Relaxed surfaces of Co2Al9 (P21/c)

Miller indices refer to the conventional cell with roughly a = 6.2 Å, b = 6.2 Å, c = 8.5 Å, beta = 94.8°. A slab's termination, or an adsorbate's site, needn't be the most stable one. Unless it was free, the lattice is the bulk crystal's, which may come from another functional.

A (111) slab (36 Al and 8 Co atoms), relaxed in RPBE:
44
Lattice="8.8841 0 0 -3.9886 9.9125 0 0 0 21.0971" pbc="T T F"
Al -0.4 6.218 7.102
Al 1.155 8.463 7.178
Al -1.503 8.992 7.438
Al 3.193 1.686 7.462
Al 1.003 3.707 7.642
Al 0.59 0.965 7.916
Co 7.773 2.64 7.971
Al 6.882 0.458 8.171
Al 2.36 6.096 8.202
Al 5.044 5.464 8.3
Co 3.249 3.859 8.553
Al 4.674 8.188 8.582
Al 5.441 2.707 8.684
Co -2.065 7.037 8.69
Al -1.299 4.706 9.178
Co 2.315 8.289 9.316
Al 4.442 0.083 9.454
Al 0.145 7.056 9.739
Al 2.413 1.983 10.098
Al -0.415 2.314 10.208
Al -2.121 9.078 10.205
Al 1.459 4.504 10.33
Al 4.196 4.201 10.767
Al 6.07 6.391 10.889
Al 3.788 9.539 10.892
Al 3.242 6.722 11
Al 5.51 1.649 11.358
Al 1.213 8.621 11.643
Co 3.341 0.416 11.781
Al 6.954 3.999 11.92
Co 7.72 1.667 12.407
Al 0.214 5.997 12.414
Al 0.981 0.516 12.515
Co 2.406 4.846 12.544
Al 0.611 3.24 12.797
Al 3.295 2.609 12.895
Al -1.227 8.247 12.926
Co -2.117 6.065 13.126
Al 5.065 7.74 13.181
Al 4.652 4.998 13.455
Al 2.463 7.019 13.635
Al 3.17 9.625 13.659
Al 4.5 0.242 13.919
Al 6.055 2.487 13.995

A (111) slab with Cl added as an adsorbate (36 Al, 1 Cl and 8 Co atoms), relaxed in RPBE with the first 22 atoms held:
45
Lattice="8.8841 0 0 -3.9886 9.9125 0 0 0 21.0971" pbc="T T F"
Al -0.4 6.218 5.852
Al 1.155 8.463 5.928
Al 3.193 1.686 6.212
Al -1.503 8.992 6.188
Al 1.003 3.707 6.392
Al 0.59 0.965 6.666
Co 7.773 2.64 6.721
Al 6.882 0.458 6.921
Al 2.36 6.096 6.952
Al 5.044 5.464 7.05
Co 3.249 3.859 7.303
Al 4.674 8.188 7.332
Al 5.441 2.707 7.434
Co -2.065 7.037 7.44
Al -1.299 4.706 7.928
Co 2.315 8.289 8.066
Al 4.442 0.083 8.204
Al 0.145 7.056 8.489
Al 2.413 1.983 8.848
Al -0.415 2.314 8.958
Al -2.121 9.078 8.955
Al 1.459 4.504 9.08
Al 4.197 4.19 9.512
Al 6.083 6.38 9.638
Al 3.797 9.533 9.645
Al 3.247 6.721 9.746
Al 5.522 1.645 10.127
Al 1.216 8.628 10.392
Co 3.354 0.428 10.519
Al 6.922 3.967 10.761
Co 7.73 1.657 11.151
Al 0.212 5.996 11.157
Al 0.998 0.532 11.254
Co 2.404 4.848 11.289
Al 0.623 3.231 11.549
Al 3.346 2.629 11.681
Al -1.21 8.272 11.682
Co -2.114 6.095 11.867
Al 5.072 7.768 11.912
Al 4.644 5.046 12.156
Al 2.46 7.023 12.385
Al 3.177 9.621 12.412
Al 4.515 0.311 12.643
Al 6.243 2.419 12.968
Cl 6.681 3.049 14.991

A (111) slab with Cl added as an adsorbate (36 Al, 1 Cl and 8 Co atoms), relaxed in RPBE with the first 22 atoms held:
45
Lattice="8.8841 0 0 -3.9886 9.9125 0 0 0 21.0971" pbc="T T F"
Al -0.4 6.218 5.852
Al 1.155 8.463 5.928
Al 3.193 1.686 6.212
Al -1.503 8.992 6.188
Al 1.003 3.707 6.392
Al 0.59 0.965 6.666
Co 7.773 2.64 6.721
Al 6.882 0.458 6.921
Al 2.36 6.096 6.952
Al 5.044 5.464 7.05
Co 3.249 3.859 7.303
Al 4.674 8.188 7.332
Al 5.441 2.707 7.434
Co -2.065 7.037 7.44
Al -1.299 4.706 7.928
Co 2.315 8.289 8.066
Al 4.442 0.083 8.204
Al 0.145 7.056 8.489
Al 2.413 1.983 8.848
Al -0.415 2.314 8.958
Al -2.121 9.078 8.955
Al 1.459 4.504 9.08
Al 4.195 4.205 9.511
Al 6.042 6.391 9.631
Al 3.775 9.525 9.667
Al 3.211 6.723 9.757
Al 5.522 1.642 10.076
Al 1.188 8.633 10.427
Co 3.347 0.409 10.572
Al 6.937 3.978 10.718
Co 7.727 1.66 11.137
Al 0.198 5.991 11.163
Al 0.98 0.522 11.275
Co 2.395 4.842 11.293
Al 0.605 3.24 11.547
Al 3.289 2.609 11.639
Al -1.287 8.229 11.577
Co -2.146 6.071 11.854
Al 5.022 7.753 11.942
Al 4.634 4.994 12.197
Al 2.445 7.015 12.403
Al 3.06 9.655 12.405
Al 6.027 2.366 12.728
Al 4.342 0.264 12.832
Cl -0.625 9.425 14.631

A (111) slab with OH added as an adsorbate (36 Al, 8 Co, 1 H and 1 O atoms), relaxed in RPBE with the first 22 atoms held:
46
Lattice="8.8841 0 0 -3.9886 9.9125 0 0 0 21.0971" pbc="T T F"
Al -0.4 6.218 5.852
Al 1.155 8.463 5.928
Al 3.193 1.686 6.212
Al -1.503 8.992 6.188
Al 1.003 3.707 6.392
Al 0.59 0.965 6.666
Co 7.773 2.64 6.721
Al 6.882 0.458 6.921
Al 2.36 6.096 6.952
Al 5.044 5.464 7.05
Co 3.249 3.859 7.303
Al 4.674 8.188 7.332
Al 5.441 2.707 7.434
Co -2.065 7.037 7.44
Al -1.299 4.706 7.928
Co 2.315 8.289 8.066
Al 4.442 0.083 8.204
Al 0.145 7.056 8.489
Al 2.413 1.983 8.848
Al -0.415 2.314 8.958
Al -2.121 9.078 8.955
Al 1.459 4.504 9.08
Al 4.194 4.207 9.508
Al 6.053 6.389 9.621
Al 3.202 6.722 9.746
Al 3.758 9.533 9.663
Al 5.511 1.656 10.096
Al 1.143 8.626 10.426
Co 3.34 0.413 10.555
Al 6.941 3.995 10.693
Co 7.725 1.675 11.143
Al 0.987 0.541 11.231
Al 0.182 6.029 11.158
Co 2.395 4.847 11.292
Al 0.594 3.263 11.545
Al 3.269 2.605 11.628
Co -2.146 6.088 11.846
Al 5.034 7.75 11.864
Al -1.256 8.306 11.928
Al 4.641 4.994 12.188
Al 2.46 7.02 12.387
Al 3.126 9.653 12.407
Al 4.473 0.314 12.721
Al 6.078 2.443 12.766
O -0.621 9.037 13.636
H -0.294 8.431 14.322

A (111) slab with OH added as an adsorbate (36 Al, 8 Co, 1 H and 1 O atoms), relaxed in RPBE with the first 22 atoms held:
46
Lattice="8.8841 0 0 -3.9886 9.9125 0 0 0 21.0971" pbc="T T F"
Al -0.4 6.218 5.852
Al 1.155 8.463 5.928
Al 3.193 1.686 6.212
Al -1.503 8.992 6.188
Al 1.003 3.707 6.392
Al 0.59 0.965 6.666
Co 7.773 2.64 6.721
Al 6.882 0.458 6.921
Al 2.36 6.096 6.952
Al 5.044 5.464 7.05
Co 3.249 3.859 7.303
Al 4.674 8.188 7.332
Al 5.441 2.707 7.434
Co -2.065 7.037 7.44
Al -1.299 4.706 7.928
Co 2.315 8.289 8.066
Al 4.442 0.083 8.204
Al 0.145 7.056 8.489
Al 2.413 1.983 8.848
Al -0.415 2.314 8.958
Al -2.121 9.078 8.955
Al 1.459 4.504 9.08
Al 4.199 4.188 9.51
Al 6.083 6.379 9.636
Al 3.798 9.534 9.643
Al 3.246 6.721 9.746
Al 5.523 1.645 10.133
Al 1.218 8.629 10.393
Co 3.355 0.427 10.514
Al 6.918 3.963 10.778
Co 7.732 1.655 11.158
Al 0.21 5.993 11.16
Al 1.001 0.526 11.254
Co 2.405 4.849 11.289
Al 0.633 3.224 11.522
Al 3.35 2.629 11.682
Al -1.206 8.273 11.683
Co -2.115 6.098 11.865
Al 5.076 7.773 11.911
Al 4.642 5.06 12.148
Al 2.462 7.022 12.386
Al 3.173 9.613 12.408
Al 4.505 0.312 12.644
Al 6.257 2.388 12.999
O 6.45 2.921 14.648
H 7.284 3.311 14.941
